Relaxed crystal structures

PbAu2Se2 (I41/amd), relaxed in r2SCAN+rVV10:
{"group": "I4_1/amd", "origin": 2, "cell": {"a": 6.208, "c": 13.238}, "sites": [["Pb", "4a", 0, 0.75, 0.125], ["Au", "8d", 0, 0, 0.5], ["Se", "8e", 0, 0.25, 0.6412]]}

Ir2OSe2 (Pbcn), relaxed in r2SCAN+rVV10:
{"group": "Pbcn", "cell": {"a": 8.833, "b": 5.904, "c": 5.907}, "sites": [["Ir", "8d", 0.0961, 0.2354, 0.0134], ["Se", "8d", 0.1553, 0.3883, 0.3834], ["O", "4c", 0, 0.9607, 0.25]]}

Lu2OSe2 (P21/c), relaxed in r2SCAN+rVV10:
{"group": "P2_1/c", "cell": {"a": 8.903, "b": 6.756, "c": 7.015, "beta": 92.4}, "sites": [["Lu", "4e", 0.3205, 0.9777, 0.8209], ["Lu", "4e", 0.0699, 0.131, 0.1899], ["O", "4e", 0.0995, 0.1035, 0.8726], ["Se", "4e", 0.3884, 0.1598, 0.163], ["Se", "4e", 0.1763, 0.8582, 0.4787]]}

Lu2OSe2 (P21/c), relaxed in r2SCAN+rVV10:
{"group": "P2_1/c", "cell": {"a": 8.385, "b": 6.883, "c": 6.93, "beta": 100.45}, "sites": [["Lu", "4e", 0.353, 0.9506, 0.25], ["Lu", "4e", 0.071, 0.1539, 0.8345], ["O", "4e", 0.1122, 0.0858, 0.1507], ["Se", "4e", 0.4258, 0.2192, 0.9688], ["Se", "4e", 0.1848, 0.8797, 0.5855]]}

Lu2OSe2 (P21/m), relaxed in r2SCAN+rVV10:
{"group": "P2_1/m", "cell": {"a": 8.275, "b": 3.797, "c": 6.903, "beta": 102.44}, "sites": [["Lu", "2e", 0.3024, 0.25, 0.836], ["Lu", "2e", 0.0775, 0.25, 0.2153], ["O", "2e", 0.0537, 0.25, 0.8874], ["Se", "2e", 0.3543, 0.75, 0.1413], ["Se", "2e", 0.1939, 0.75, 0.557]]}

Bi2OSe2 (Pnma), relaxed in r2SCAN:
{"group": "Pnma", "cell": {"a": 16.292, "b": 4.008, "c": 7.538}, "sites": [["Bi", "4c", 0.1655, 0.25, 0.7599], ["Bi", "4c", 0.0447, 0.25, 0.1809], ["O", "4c", 0.0284, 0.25, 0.8868], ["Se", "4c", 0.1765, 0.75, 0.064], ["Se", "4c", 0.0976, 0.75, 0.5459]]}

Bi2OSe2 (P21/c), relaxed in r2SCAN+rVV10:
{"group": "P2_1/c", "cell": {"a": 8.69, "b": 7.538, "c": 7.311, "beta": 100.83}, "sites": [["Bi", "4e", 0.3675, 0.9393, 0.2303], ["Bi", "4e", 0.06, 0.1433, 0.8346], ["O", "4e", 0.1171, 0.0658, 0.1354], ["Se", "4e", 0.4175, 0.2241, 0.9757], ["Se", "4e", 0.1813, 0.8653, 0.579]]}

BaAu2Se2 (Fmmm), relaxed in r2SCAN:
{"group": "Fmmm", "cell": {"a": 5.967, "b": 6.2, "c": 14.479}, "sites": [["Ba", "4a", 0, 0, 0], ["Au", "8d", 0.25, 0, 0.25], ["Se", "8i", 0, 0, 0.3869]]}

BaAu2Se2 (C2/m), relaxed in r2SCAN:
{"group": "C2/m", "cell": {"a": 7.431, "b": 5.883, "c": 6.716, "beta": 107.84}, "sites": [["Ba", "2a", 0, 0, 0], ["Au", "2c", 0, 0, 0.5], ["Au", "2d", 0, 0.5, 0.5], ["Se", "4i", 0.6795, 0, 0.2438]]}

BaAu2Se2 (C2/m), relaxed in r2SCAN+rVV10:
{"group": "C2/m", "cell": {"a": 7.387, "b": 5.821, "c": 6.672, "beta": 108}, "sites": [["Ba", "2a", 0, 0, 0], ["Au", "2c", 0, 0, 0.5], ["Au", "2d", 0, 0.5, 0.5], ["Se", "4i", 0.6783, 0, 0.2414]]}
